Relaxed structures from a DFT study of these cases:
- tetrakis(dimethylamido)hafnium adsorbed on a full inhibitor layer of dichlorodimethylsilane (bound by SiMe2Cl2 + H* → SiC2H6Cl* + HCl; 2.8 per nm²) on amorphous SiO2 with 4.1 OH per nm²
- the reaction O-H* + Hf(NMe2)4 → O-Hf(NMe2)3* + HNMe2 (Hf(NMe2)4 = tetrakis(dimethylamido)hafnium) at a full inhibitor layer of dichlorodimethylsilane (bound by SiMe2Cl2 + H* → SiC2H6Cl* + HCl; 2.8 per nm²) on amorphous SiO2 with 4.1 OH per nm²
- the reaction O-[C2H6ClSi]* + Hf(NMe2)4 → O-Hf(NMe2)3* + [C2H6ClSi]NMe2 (Hf(NMe2)4 = tetrakis(dimethylamido)hafnium) at a full inhibitor layer of dichlorodimethylsilane (bound by SiMe2Cl2 + H* → SiC2H6Cl* + HCl; 2.8 per nm²) on amorphous SiO2 with 4.1 OH per nm²
- tetrakis(dimethylamido)hafnium adsorbed on a full inhibitor layer of dichlorodimethylsilane (bound by SiMe2Cl2 + H* → SiC2H6Cl* + HCl; 2.8 per nm²), less one molecule per cell, on amorphous SiO2 with 4.1 OH per nm²
- the reaction O-H* + Hf(NMe2)4 → O-Hf(NMe2)3* + HNMe2 (Hf(NMe2)4 = tetrakis(dimethylamido)hafnium) at a full inhibitor layer of dichlorodimethylsilane (bound by SiMe2Cl2 + H* → SiC2H6Cl* + HCl; 2.8 per nm²), less one molecule per cell, on amorphous SiO2 with 4.1 OH per nm²
- the reaction O-[C2H6ClSi]* + Hf(NMe2)4 → O-Hf(NMe2)3* + [C2H6ClSi]NMe2 (Hf(NMe2)4 = tetrakis(dimethylamido)hafnium) at a full inhibitor layer of dichlorodimethylsilane (bound by SiMe2Cl2 + H* → SiC2H6Cl* + HCl; 2.8 per nm²), less one molecule per cell, on amorphous SiO2 with 4.1 OH per nm²

They can include metastable forms and reference structures, such as a clean host or a free molecule. Learned potentials proposed many of the starting structures, and made any amorphous part.

A slab (C14Cl3H51HfN4O60Si32), relaxed in r2SCAN+rVV10 with the first 34 atoms held:
165
Lattice="12.0481 0 0 -0.1842 12.0409 0 0 0 30" pbc="T T F"
H 6.495 8.504 6
H 1.397 2.37 6.221
H 5.891 4.253 6.189
H 11.44 11.547 6.236
O 0.269 11.591 6.618
O 0.771 2.226 6.933
O 8.161 3.645 7.092
H 10.633 4.226 7.212
Si 6.606 3.958 7.436
Si 6.571 8.685 7.449
Si 0.771 0.764 7.654
O 7.192 10.182 7.744
H 2.94 4.14 7.884
Si 9.444 3.98 8.027
O 5.941 2.668 8.148
O 7.549 7.546 8.092
O 5.076 8.57 8.086
O 2.237 0.405 8.21
O 6.488 5.182 8.481
O 9.145 0.083 8.704
O 11.695 0.874 8.784
O 9.067 5.368 8.81
O 3.884 10.753 8.875
O 9.703 2.679 8.951
Si 7.654 6.183 8.968
Si 7.948 10.878 9.001
Si 3.326 0.06 9.346
Si 10.2 1.178 9.301
Si 4.285 9.267 9.312
O 8.806 9.659 9.647
O 2.968 8.441 9.835
O 6.863 11.426 10.101
O 5.329 9.28 10.562
O 2.308 11.819 10.685
Si 3.012 4.309 9.332
O 3.025 5.9 9.493
O 4.475 1.162 9.666
Si 5.36 2.518 9.66
O 4.373 3.741 9.992
O 1.79 3.617 10.145
O 7.31 6.465 10.517
Si 2.853 7.035 10.6
O 6.554 2.664 10.764
O 10.342 1.079 10.899
Si 9.226 9.474 11.201
O 1.408 6.807 11.306
O 10.719 9.999 11.423
O 11.74 3.264 11.564
O 4.128 7.059 11.617
Si 1.31 3.33 11.666
O 9.033 7.963 11.718
Si 7.128 11.47 11.729
O 9.076 3.171 11.829
Si 10.486 2.322 11.921
Si 7.677 7.103 11.949
Si 4.978 8.424 11.937
O 7.941 0.878 12
Si 7.606 2.443 11.971
Si 1.997 0.311 12.123
O 8.226 10.368 12.089
O 1.98 1.944 12.202
O 0.304 11.853 12.312
O 6.427 7.987 12.508
O 1.701 4.588 12.643
Si 11.444 10.599 12.736
Si 1.166 6.131 12.768
O 4.002 9.319 12.857
O 5.984 11.273 12.864
O 7.987 5.953 13.024
O 0.312 9.367 13.237
O 2.723 11.651 13.256
O 10.745 1.786 13.409
O 11.704 6.119 13.379
O 7.091 2.823 13.456
H 9.313 3.853 13.677
H 5.081 4.841 13.735
O 1.928 7.175 13.765
O 10.364 11.194 13.801
Si 3.355 10.324 13.952
Si 1.144 8.508 14.332
Si 10.25 0.627 14.437
Si 8.55 5.713 14.52
Si 5.923 11.391 14.515
O 9.292 4.259 14.553
O 8.699 1.002 14.706
Si 7.369 1.932 14.816
H 0.503 2.732 14.792
C 4.779 4.67 14.771
O 6.127 0.912 14.929
H 3.73 4.965 14.854
Si 11.285 6.547 14.921
O 9.69 6.799 14.928
O 2.273 9.522 14.861
H 4.861 3.604 14.987
O 4.487 10.825 14.958
H 2.048 3.483 15.218
O 0.022 7.92 15.345
O 7.064 10.579 15.313
C 1.152 3.006 15.625
O 7.368 5.758 15.598
Cl 5.057 7.644 15.633
O 11.109 0.649 15.796
Si 5.759 5.72 15.935
O 11.73 5.424 15.969
H 1.462 2.091 16.132
O 7.349 2.837 16.15
H 8.095 3.441 16.24
H 10.967 1.382 16.412
H 1.457 11.254 16.496
H 9.332 8.931 16.611
Si 0.308 4.167 16.78
H 7.868 7.957 16.754
Si 7.395 10.375 16.925
H 3.718 0.96 16.978
C 8.38 8.836 17.14
H 3.863 2.716 17.213
H 9.275 11.92 17.326
H 0.033 10.7 17.398
H 7.911 0.727 17.529
H 2.693 9.119 17.453
C 0.98 11.256 17.485
C 4.134 1.732 17.631
H 5.23 1.653 17.572
Cl 10.708 3.192 17.648
H 0.887 0.257 17.707
C 5.59 5.34 17.729
C 8.251 11.825 17.689
H 2.183 5.368 17.77
H 5.953 4.332 17.941
Cl 5.6 10.231 17.954
H 4.55 5.406 18.052
C 1.376 4.743 18.165
H 8.592 8.679 18.201
H 6.169 6.056 18.317
H 1.199 8.723 18.323
C 2.125 9.319 18.371
N 1.834 10.724 18.529
H 1.819 3.882 18.673
H 8.293 11.647 18.767
H 0.818 5.331 18.895
N 3.658 1.572 18.985
H 2.718 8.964 19.216
H 3.975 3.565 19.669
Hf 2.471 0.145 19.841
H 10.744 0.872 19.839
C 4.263 2.526 19.891
H 5.363 2.479 19.853
H 11.377 11.343 19.952
C 11.465 0.282 20.427
N 0.704 0.939 20.511
H 11.951 2.901 20.552
H 5.197 11.808 20.621
H 3.972 2.32 20.929
C 0.587 2.248 21.117
H 1.558 2.75 21.159
H 11.02 0.129 21.423
N 3.298 11.383 21.413
C 4.743 11.363 21.51
H 5.13 10.336 21.596
H 0.201 2.189 22.147
H 5.098 11.92 22.391
H 1.585 10.85 22.503
C 2.674 10.82 22.591
H 2.97 9.771 22.744
H 2.95 11.37 23.503

A slab (C14Cl3H51HfN4O60Si32), relaxed in r2SCAN+rVV10 with the first 34 atoms held:
165
Lattice="12.0481 0 0 -0.1842 12.0409 0 0 0 30" pbc="T T F"
H 6.495 8.504 6
H 1.397 2.37 6.221
H 5.891 4.253 6.189
H 11.44 11.547 6.236
O 0.269 11.591 6.618
O 0.771 2.226 6.933
O 8.161 3.645 7.092
H 10.633 4.226 7.212
Si 6.606 3.958 7.436
Si 6.571 8.685 7.449
Si 0.771 0.764 7.654
O 7.192 10.182 7.744
H 2.94 4.14 7.884
Si 9.444 3.98 8.027
O 5.941 2.668 8.148
O 7.549 7.546 8.092
O 5.076 8.57 8.086
O 2.237 0.405 8.21
O 6.488 5.182 8.481
O 9.145 0.083 8.704
O 11.695 0.874 8.784
O 9.067 5.368 8.81
O 3.884 10.753 8.875
O 9.703 2.679 8.951
Si 7.654 6.183 8.968
Si 7.948 10.878 9.001
Si 3.326 0.06 9.346
Si 10.2 1.178 9.301
Si 4.285 9.267 9.312
O 8.806 9.659 9.647
O 2.968 8.441 9.835
O 6.863 11.426 10.101
O 5.329 9.28 10.562
O 2.308 11.819 10.685
Si 3.014 4.306 9.327
O 3.048 5.9 9.467
O 4.472 1.161 9.661
Si 5.356 2.516 9.656
O 4.368 3.737 9.992
O 1.79 3.628 10.146
O 7.303 6.465 10.513
Si 2.866 7.027 10.577
O 6.538 2.655 10.757
O 10.345 1.096 10.903
Si 9.203 9.475 11.213
O 1.411 6.793 11.26
O 11.72 3.295 11.53
O 10.685 10.013 11.478
O 4.128 7.051 11.61
O 9.041 3.185 11.745
Si 1.285 3.329 11.656
O 9.019 7.961 11.731
Si 7.116 11.486 11.726
Si 10.45 2.373 11.904
Si 4.982 8.413 11.932
O 7.923 0.889 12.017
Si 7.598 2.464 11.961
Si 7.677 7.078 11.951
Si 1.986 0.303 12.122
O 8.194 10.364 12.096
O 1.948 1.938 12.197
O 0.304 11.828 12.334
O 6.422 7.959 12.515
O 1.676 4.585 12.645
Si 1.154 6.131 12.717
Si 11.397 10.626 12.792
O 5.948 11.278 12.839
O 4.003 9.303 12.858
O 7.992 5.902 13
O 11.673 6.164 13.278
O 2.718 11.637 13.256
O 10.749 1.849 13.394
O 7.047 2.854 13.431
O 0.209 9.372 13.35
H 5.012 4.864 13.61
O 1.905 7.178 13.722
Si 3.348 10.307 13.946
O 10.345 11.277 13.853
Si 1.121 8.482 14.345
Si 10.224 0.738 14.443
Si 8.527 5.635 14.497
Si 5.899 11.415 14.482
O 9.194 4.151 14.61
C 4.712 4.68 14.644
O 8.66 1.052 14.688
H 3.661 4.965 14.734
Si 7.327 1.974 14.791
H 4.799 3.611 14.844
Si 11.275 6.494 14.837
O 6.092 0.93 14.892
H 10.098 4.087 14.943
O 9.68 6.722 14.894
O 2.266 9.493 14.854
O 4.481 10.812 14.962
O 7.06 10.609 15.269
O 0.051 7.8 15.38
O 7.308 5.745 15.535
Cl 5.03 7.651 15.548
O 11.672 5.188 15.708
O 11.072 0.966 15.803
Si 5.695 5.7 15.828
O 7.23 2.86 16.137
H 0.932 2.513 16.336
H 7.973 3.453 16.285
H 9.431 9.079 16.354
H 1.503 11.301 16.382
H 10.616 0.737 16.622
H 2.179 3.75 16.578
H 8.084 7.973 16.634
Si 7.377 10.309 16.855
H 3.93 0.814 16.982
C 1.278 3.302 17.007
C 8.551 8.898 16.975
H 4.171 2.554 17.189
Si -0.013 4.593 17.2
H 0.038 10.828 17.268
H 2.607 9.114 17.412
C 1.008 11.346 17.36
H 0.965 0.363 17.553
H 5.46 1.438 17.63
C 4.368 1.569 17.639
C 5.445 5.316 17.615
H 5.224 9.355 17.59
Cl 8.394 11.958 17.677
H 5.831 4.322 17.847
Cl 10.265 3.726 17.874
H 4.383 5.344 17.869
C 5.857 10.186 17.899
H 5.264 11.102 17.855
H 1.548 2.848 17.965
H 1.319 6.478 17.994
H 8.878 8.767 18.008
H 5.961 6.05 18.238
H 1.07 8.835 18.245
C 0.421 5.967 18.348
C 2.029 9.371 18.311
H 11.667 6.704 18.413
N 1.815 10.791 18.43
H 6.155 10.033 18.939
N 3.829 1.462 18.976
H 2.57 8.997 19.183
H 0.616 5.587 19.353
H 10.811 1.193 19.567
H 4.149 3.466 19.619
Hf 2.461 0.183 19.771
H 11.323 11.615 19.751
C 4.413 2.431 19.882
H 5.512 2.365 19.89
C 11.46 0.569 20.201
N 0.738 1.137 20.339
H 0.054 3.142 20.324
H 5.106 11.62 20.751
H 4.075 2.256 20.911
C 0.686 2.462 20.917
H 1.685 2.904 20.976
H 10.954 0.471 21.175
N 3.129 11.349 21.399
C 4.556 11.195 21.594
H 4.844 10.136 21.683
H 0.269 2.45 21.936
H 1.304 10.986 22.373
C 2.377 10.85 22.532
H 4.898 11.701 22.51
H 2.56 9.778 22.7
H 2.644 11.374 23.463

A slab (C14Cl3H51HfN4O60Si32), relaxed in r2SCAN+rVV10 with the first 34 atoms held:
165
Lattice="12.0481 0 0 -0.1842 12.0409 0 0 0 30" pbc="T T F"
H 6.495 8.504 6
H 1.397 2.37 6.221
H 5.891 4.253 6.189
H 11.44 11.547 6.236
O 0.269 11.591 6.618
O 0.771 2.226 6.933
O 8.161 3.645 7.092
H 10.633 4.226 7.212
Si 6.606 3.958 7.436
Si 6.571 8.685 7.449
Si 0.771 0.764 7.654
O 7.192 10.182 7.744
H 2.94 4.14 7.884
Si 9.444 3.98 8.027
O 5.941 2.668 8.148
O 7.549 7.546 8.092
O 5.076 8.57 8.086
O 2.237 0.405 8.21
O 6.488 5.182 8.481
O 9.145 0.083 8.704
O 11.695 0.874 8.784
O 9.067 5.368 8.81
O 3.884 10.753 8.875
O 9.703 2.679 8.951
Si 7.654 6.183 8.968
Si 7.948 10.878 9.001
Si 3.326 0.06 9.346
Si 10.2 1.178 9.301
Si 4.285 9.267 9.312
O 8.806 9.659 9.647
O 2.968 8.441 9.835
O 6.863 11.426 10.101
O 5.329 9.28 10.562
O 2.308 11.819 10.685
Si 3.012 4.305 9.327
O 3.044 5.9 9.468
O 4.472 1.161 9.662
Si 5.355 2.517 9.656
O 4.367 3.738 9.991
O 1.789 3.625 10.145
O 7.301 6.466 10.513
Si 2.865 7.027 10.578
O 6.538 2.659 10.756
O 10.346 1.097 10.903
Si 9.203 9.475 11.212
O 1.412 6.795 11.263
O 11.72 3.296 11.534
O 10.688 10.008 11.477
O 4.128 7.051 11.608
O 9.043 3.185 11.743
Si 1.286 3.328 11.657
O 9.017 7.961 11.732
Si 7.118 11.486 11.725
Si 10.45 2.373 11.906
Si 4.981 8.414 11.932
O 7.921 0.891 12.012
Si 7.599 2.466 11.959
Si 7.674 7.079 11.952
Si 1.986 0.303 12.122
O 8.198 10.367 12.096
O 1.947 1.937 12.198
O 0.304 11.825 12.333
O 6.421 7.959 12.517
O 1.68 4.585 12.644
Si 1.157 6.13 12.719
Si 11.4 10.621 12.79
O 5.95 11.277 12.839
O 4.002 9.302 12.861
O 7.991 5.901 12.998
O 11.676 6.163 13.282
O 0.213 9.368 13.348
O 2.718 11.637 13.256
O 10.75 1.845 13.394
O 7.048 2.854 13.431
H 4.994 4.859 13.636
O 1.908 7.178 13.725
Si 3.348 10.307 13.948
O 10.349 11.27 13.854
Si 1.123 8.481 14.348
Si 10.224 0.731 14.44
Si 8.529 5.633 14.495
Si 5.9 11.414 14.481
O 9.199 4.151 14.599
O 8.658 1.039 14.678
C 4.711 4.662 14.673
Si 7.332 1.97 14.788
H 3.658 4.934 14.78
Si 11.276 6.493 14.839
O 6.094 0.93 14.889
H 4.814 3.593 14.861
H 10.1 4.087 14.94
O 9.681 6.721 14.894
O 2.265 9.496 14.859
O 4.482 10.812 14.961
O 7.058 10.607 15.272
O 0.051 7.799 15.382
O 7.309 5.742 15.533
Cl 5.012 7.632 15.578
O 11.673 5.187 15.711
O 11.06 0.964 15.806
Si 5.701 5.688 15.847
O 7.246 2.852 16.136
H 0.868 2.467 16.345
H 7.996 3.439 16.286
H 9.4 9.042 16.387
H 1.269 11.2 16.428
H 2.147 3.679 16.546
H 10.607 0.704 16.617
H 8.033 7.955 16.643
H 3.939 0.854 16.913
Si 7.357 10.301 16.861
C 1.244 3.258 16.998
C 8.507 8.872 16.993
H 4.176 2.588 17.187
Si -0.016 4.578 17.199
H 2.429 9.058 17.426
C 0.868 11.303 17.444
H 5.481 1.462 17.547
H -0.112 10.797 17.467
H 0.865 0.33 17.607
C 4.39 1.585 17.588
C 5.482 5.307 17.638
H 5.157 9.421 17.553
Cl 8.397 11.935 17.69
Cl 10.249 3.736 17.876
H 5.874 4.315 17.868
H 4.424 5.335 17.91
C 5.825 10.213 17.89
H 5.276 11.157 17.866
H 1.521 2.811 17.958
H 1.338 6.459 17.975
H 8.817 8.734 18.031
H 6.007 6.044 18.25
C 0.449 5.943 18.347
H 11.695 6.678 18.433
H 0.98 8.829 18.419
C 1.947 9.354 18.369
N 1.765 10.782 18.458
N 3.884 1.422 18.93
H 6.105 10.019 18.929
H 2.57 9 19.194
H 0.668 5.555 19.344
H 4.204 3.404 19.636
Hf 2.555 0.147 19.776
H 10.895 1.042 19.824
H 5.57 2.296 19.87
C 4.472 2.361 19.864
H 11.504 11.526 20.11
H 0.083 3.106 20.221
N 0.882 1.157 20.406
C 11.629 0.521 20.459
H 1.779 3.03 20.736
C 0.806 2.537 20.828
H 5.264 11.655 20.776
H 4.135 2.154 20.89
N 3.285 11.238 21.331
H 11.219 0.506 21.48
H 5.056 10.121 21.636
C 4.708 11.164 21.578
H 0.483 2.633 21.876
H 1.446 10.7 22.197
C 2.52 10.621 22.394
H 2.76 9.552 22.5
H 4.983 11.648 22.528
H 2.712 11.097 23.368

A slab (C6Cl3H27O60Si32), relaxed in r2SCAN+rVV10 with the first 34 atoms held:
128
Lattice="12.0481 0 0 -0.1842 12.0409 0 0 0 27.5" pbc="T T F"
H 6.495 8.504 6
H 1.397 2.37 6.221
H 5.891 4.253 6.189
H 11.44 11.547 6.235
O 0.269 11.591 6.618
O 0.771 2.226 6.933
O 8.161 3.645 7.092
H 10.633 4.226 7.212
Si 6.606 3.958 7.436
Si 6.571 8.685 7.449
Si 0.771 0.764 7.654
O 7.192 10.182 7.743
H 2.94 4.14 7.884
Si 9.444 3.98 8.027
O 5.941 2.668 8.148
O 7.549 7.546 8.092
O 5.076 8.57 8.086
O 2.237 0.405 8.21
O 6.488 5.182 8.481
O 9.145 0.083 8.704
O 11.695 0.874 8.784
O 9.067 5.368 8.81
O 3.884 10.753 8.875
O 9.703 2.679 8.951
Si 7.654 6.183 8.968
Si 7.948 10.878 9
Si 3.326 0.06 9.347
Si 10.2 1.178 9.301
Si 4.285 9.267 9.312
O 8.806 9.659 9.647
O 2.968 8.441 9.835
O 6.863 11.426 10.101
O 5.329 9.28 10.562
O 2.308 11.819 10.685
Si 3.021 4.307 9.327
O 3.063 5.901 9.46
O 4.471 1.16 9.66
Si 5.359 2.512 9.657
O 4.373 3.735 9.995
O 1.794 3.641 10.151
O 7.299 6.466 10.513
Si 2.867 7.025 10.57
O 6.536 2.634 10.766
O 10.339 1.093 10.904
O 1.401 6.792 11.229
Si 9.204 9.471 11.209
O 11.711 3.288 11.515
O 10.69 10.011 11.459
O 4.121 7.05 11.611
O 9.032 3.182 11.744
Si 1.275 3.335 11.654
O 9.015 7.958 11.732
Si 7.115 11.473 11.725
Si 10.441 2.373 11.903
Si 4.97 8.418 11.934
O 7.929 0.871 12.039
Si 7.598 2.445 11.971
Si 7.667 7.082 11.952
Si 1.994 0.31 12.124
O 8.197 10.356 12.094
O 1.947 1.948 12.2
O 0.308 11.838 12.322
O 6.411 7.959 12.52
O 1.628 4.6 12.648
Si 1.114 6.153 12.687
O 3.973 9.304 12.846
Si 11.397 10.637 12.768
O 5.935 11.252 12.82
O 7.985 5.905 13.002
O 11.622 6.221 13.222
O 0.194 9.383 13.345
O 2.722 11.647 13.264
O 10.732 1.875 13.404
O 7.063 2.828 13.445
H 5.235 4.889 13.353
O 1.874 7.189 13.697
O 10.336 11.297 13.81
Si 3.342 10.307 13.953
C 4.778 4.684 14.323
H 3.733 4.994 14.257
Si 1.106 8.494 14.338
Si 10.241 0.735 14.448
H 4.815 3.609 14.499
Si 8.462 5.684 14.527
Si 5.92 11.361 14.47
O 9.114 4.201 14.735
O 8.7 1.083 14.766
Si 7.324 1.95 14.812
Si 11.238 6.519 14.791
O 6.123 0.874 14.884
O 9.645 6.753 14.899
O 2.243 9.509 14.859
H 10.045 4.174 14.996
O 4.501 10.77 14.957
O 7.105 10.537 15.187
H 2.272 3.691 15.392
O 0.036 7.793 15.363
H 1.024 2.443 15.513
O 7.204 5.842 15.514
Cl 4.75 7.552 15.512
O 11.627 5.175 15.612
Si 5.574 5.655 15.678
H 9.594 9.02 15.701
O 11.136 0.789 15.794
O 7.168 2.868 16.13
C 1.575 3.2 16.075
H 7.875 3.513 16.231
H 10.194 10.555 16.346
H 10.868 1.378 16.509
C 9.503 9.733 16.521
Si 7.75 10.274 16.682
H 2.155 2.69 16.846
Si 0.425 4.435 16.81
H 6.884 8.07 17.321
C 5.201 5.086 17.394
H 1.922 6.29 17.354
H 9.807 9.229 17.442
H 4.12 5.046 17.543
H 5.614 4.093 17.571
Cl 7.888 0.02 17.746
C 6.763 9.087 17.695
H 5.7 9.326 17.698
Cl 11.006 3.406 17.883
C 1.192 5.697 17.913
H 5.611 5.782 18.129
H 0.44 6.381 18.309
H 7.133 9.127 18.722
H 1.705 5.226 18.754

A slab (C6Cl3H27O60Si32), relaxed in r2SCAN+rVV10 with the first 34 atoms held:
128
Lattice="12.0481 0 0 -0.1842 12.0409 0 0 0 27.5" pbc="T T F"
H 6.495 8.504 6
H 1.397 2.37 6.221
H 5.891 4.253 6.189
H 11.44 11.547 6.235
O 0.269 11.591 6.618
O 0.771 2.226 6.933
O 8.161 3.645 7.092
H 10.633 4.226 7.212
Si 6.606 3.958 7.436
Si 6.571 8.685 7.449
Si 0.771 0.764 7.654
O 7.192 10.182 7.743
H 2.94 4.14 7.884
Si 9.444 3.98 8.027
O 5.941 2.668 8.148
O 7.549 7.546 8.092
O 5.076 8.57 8.086
O 2.237 0.405 8.21
O 6.488 5.182 8.481
O 9.145 0.083 8.704
O 11.695 0.874 8.784
O 9.067 5.368 8.81
O 3.884 10.753 8.875
O 9.703 2.679 8.951
Si 7.654 6.183 8.968
Si 7.948 10.878 9
Si 3.326 0.06 9.347
Si 10.2 1.178 9.301
Si 4.285 9.267 9.312
O 8.806 9.659 9.647
O 2.968 8.441 9.835
O 6.863 11.426 10.101
O 5.329 9.28 10.562
O 2.308 11.819 10.685
Si 3.021 4.307 9.331
O 3.026 5.899 9.49
O 4.473 1.164 9.666
Si 5.364 2.516 9.662
O 4.385 3.746 9.991
O 1.807 3.609 10.145
O 7.291 6.472 10.51
Si 2.85 7.034 10.595
O 6.554 2.651 10.771
O 10.34 1.083 10.899
Si 9.212 9.472 11.208
O 1.403 6.811 11.297
O 11.734 3.28 11.515
O 10.694 10.01 11.462
O 4.121 7.058 11.617
Si 1.302 3.33 11.659
O 9.019 7.957 11.718
Si 7.122 11.467 11.725
O 9.068 3.17 11.835
Si 10.489 2.339 11.906
Si 7.659 7.103 11.942
Si 4.967 8.425 11.937
O 7.951 0.864 12
Si 7.606 2.428 11.979
Si 1.992 0.307 12.123
O 8.201 10.35 12.097
O 1.962 1.941 12.206
O 0.302 11.844 12.311
O 6.412 7.984 12.518
O 1.677 4.591 12.638
Si 1.147 6.133 12.754
Si 11.428 10.613 12.769
O 5.958 11.276 12.842
O 3.985 9.308 12.864
O 7.955 5.934 13.002
O 11.674 6.14 13.338
O 0.282 9.37 13.273
O 2.713 11.643 13.263
O 10.789 1.83 13.393
O 7.088 2.782 13.468
H 5.087 5.018 13.515
H 9.306 3.835 13.72
O 1.905 7.172 13.763
O 10.389 11.241 13.855
Si 3.339 10.313 13.962
Si 1.125 8.498 14.346
Si 10.311 0.701 14.463
C 4.784 4.702 14.516
Si 8.502 5.716 14.504
Si 5.928 11.357 14.493
H 4.926 3.625 14.599
O 9.233 4.261 14.584
H 3.716 4.91 14.619
O 8.745 1.012 14.696
Si 7.394 1.898 14.831
Si 11.238 6.538 14.878
O 9.645 6.812 14.886
O 2.256 9.514 14.881
O 6.168 0.859 14.958
O 4.49 10.802 14.959
O 7.07 10.502 15.247
O 0.009 7.877 15.355
O 7.307 5.775 15.574
Cl 4.94 7.579 15.708
O 11.163 0.891 15.818
H 11.938 1.466 15.783
Si 5.685 5.638 15.825
O 11.606 5.35 15.885
Cl 1.551 3.125 15.957
O 7.348 2.826 16.148
H 8.057 3.477 16.176
H 9.25 8.793 16.581
H 7.774 7.849 16.804
Si 7.327 10.27 16.869
Si 0.376 4.505 17.002
C 8.31 8.738 17.132
H 2.206 6.13 17.237
H 10.631 2.884 17.438
H 5.035 9.619 17.55
C 5.413 5.059 17.553
Cl 8.505 11.817 17.592
H 5.884 4.087 17.701
H 5.281 11.365 17.676
H 4.345 4.958 17.751
C 5.75 10.392 17.83
C 1.513 5.633 17.92
C 11.235 3.56 18.045
H 8.543 8.64 18.195
H 5.825 5.771 18.271
H 0.931 6.409 18.423
H 10.568 4.251 18.567
H 2.093 5.099 18.674
H 11.755 2.959 18.793
H 5.977 10.297 18.894

A slab (C14Cl3H51HfN4O60Si32), relaxed in r2SCAN+rVV10 with the first 34 atoms held:
165
Lattice="12.0481 0 0 -0.1842 12.0409 0 0 0 30" pbc="T T F"
H 6.495 8.504 6
H 1.397 2.37 6.221
H 5.891 4.253 6.189
H 11.44 11.547 6.236
O 0.269 11.591 6.618
O 0.771 2.226 6.933
O 8.161 3.645 7.092
H 10.633 4.226 7.212
Si 6.606 3.958 7.436
Si 6.571 8.685 7.449
Si 0.771 0.764 7.654
O 7.192 10.182 7.744
H 2.94 4.14 7.884
Si 9.444 3.98 8.027
O 5.941 2.668 8.148
O 7.549 7.546 8.092
O 5.076 8.57 8.086
O 2.237 0.405 8.21
O 6.488 5.182 8.481
O 9.145 0.083 8.704
O 11.695 0.874 8.784
O 9.067 5.368 8.81
O 3.884 10.753 8.875
O 9.703 2.679 8.951
Si 7.654 6.183 8.968
Si 7.948 10.878 9.001
Si 3.326 0.06 9.346
Si 10.2 1.178 9.301
Si 4.285 9.267 9.312
O 8.806 9.659 9.647
O 2.968 8.441 9.835
O 6.863 11.426 10.101
O 5.329 9.28 10.562
O 2.308 11.819 10.685
Si 3.027 4.318 9.326
O 3.06 5.909 9.485
O 4.476 1.16 9.666
Si 5.366 2.513 9.663
O 4.375 3.735 9.996
O 1.785 3.655 10.127
O 7.296 6.476 10.51
Si 2.848 7.035 10.594
O 6.554 2.65 10.772
O 10.324 1.079 10.902
Si 9.195 9.483 11.218
O 1.389 6.79 11.271
O 11.732 3.258 11.511
O 10.655 10.069 11.478
Si 1.295 3.345 11.637
O 4.101 7.069 11.637
O 9.018 7.964 11.73
Si 7.106 11.47 11.725
O 9.069 3.164 11.832
Si 10.484 2.322 11.927
Si 7.66 7.1 11.947
Si 4.961 8.433 11.94
O 7.931 0.862 12.024
Si 7.607 2.431 11.985
Si 1.974 0.341 12.097
O 8.169 10.342 12.107
O 2.006 1.973 12.159
O 0.261 11.951 12.252
O 6.405 7.978 12.515
O 1.668 4.591 12.641
Si 1.12 6.129 12.735
O 3.968 9.336 12.846
Si 11.417 10.709 12.751
O 5.924 11.269 12.822
O 7.954 5.919 12.997
O 0.369 9.493 13.152
O 11.646 6.094 13.325
O 2.651 11.671 13.273
O 10.776 1.862 13.427
H 5.093 4.98 13.446
O 7.087 2.801 13.469
O 1.855 7.203 13.726
H 9.401 3.79 13.774
Si 3.311 10.336 13.938
O 10.446 11.309 13.905
Si 1.095 8.564 14.252
C 4.763 4.697 14.448
H 2.4 2.574 14.516
H 3.699 4.935 14.521
Si 8.492 5.67 14.5
Si 5.904 11.353 14.471
Si 10.359 0.767 14.582
H 4.883 3.619 14.559
O 9.26 4.24 14.614
O 8.763 1.064 14.748
Si 7.394 1.911 14.832
Si 11.217 6.58 14.839
O 6.175 0.853 14.921
O 9.617 6.782 14.891
O 2.239 9.527 14.865
O 4.443 10.852 14.94
H 0.684 2.731 14.988
O -0.114 8.011 15.178
O 6.999 10.45 15.235
C 1.707 2.662 15.355
Cl 4.995 7.602 15.547
O 7.289 5.715 15.561
H 1.694 0.678 15.68
Si 5.66 5.638 15.757
O 11.208 0.986 15.892
H 3.951 1.558 15.945
H 1.95 3.566 15.907
O 11.77 5.567 15.972
O 7.227 2.834 16.143
H 11.822 10.671 16.055
N 1.845 1.503 16.262
H 7.969 3.422 16.314
H 2.562 6.526 16.489
H 8.835 8.429 16.481
C 3.232 1.442 16.761
Si 7.179 10.203 16.867
H 10.677 9.713 16.985
C 11.671 10.186 17.02
H 7.345 7.763 17.141
H 1.783 7.964 17.142
H 0.362 9.383 17.121
H 3.406 0.486 17.247
H 10.122 3.331 17.245
C 8.033 8.605 17.199
C 1.947 6.9 17.31
Si 0.37 5.946 17.444
H 4.806 9.741 17.444
H 3.377 2.238 17.492
C 5.294 5.104 17.485
H 4.217 5.031 17.647
Cl 8.424 11.686 17.587
H 5.735 4.123 17.666
H 5.222 11.448 17.677
Hf 0.037 1.072 17.823
C 5.584 10.423 17.786
H 10.878 7.712 18.113
N 11.803 11.116 18.11
H 8.709 2.814 18.197
H 5.697 5.812 18.213
H 2.524 6.796 18.232
H 8.466 8.635 18.201
C 9.778 3.066 18.252
Cl 0.942 4.134 18.272
C 11.138 6.729 18.514
H 10.23 6.126 18.555
N 10.535 1.965 18.791
H 5.765 10.25 18.849
H 9.869 3.965 18.885
H 2.265 11.515 18.913
H 0.351 9.594 19.442
C 11.678 10.425 19.372
N 1.326 1.165 19.477
H 11.507 6.87 19.532
H 10.672 9.993 19.494
C 2.427 0.248 19.684
H 3.406 0.757 19.688
H 8.976 1.246 20.024
C 10.024 1.576 20.087
H 11.864 11.104 20.203
H 10.61 0.757 20.505
H 0.395 2.721 20.544
C 1.254 2.056 20.616
H 2.158 2.681 20.716
H 2.157 11.779 20.659
H 10.061 2.413 20.803
H 1.164 1.485 21.556
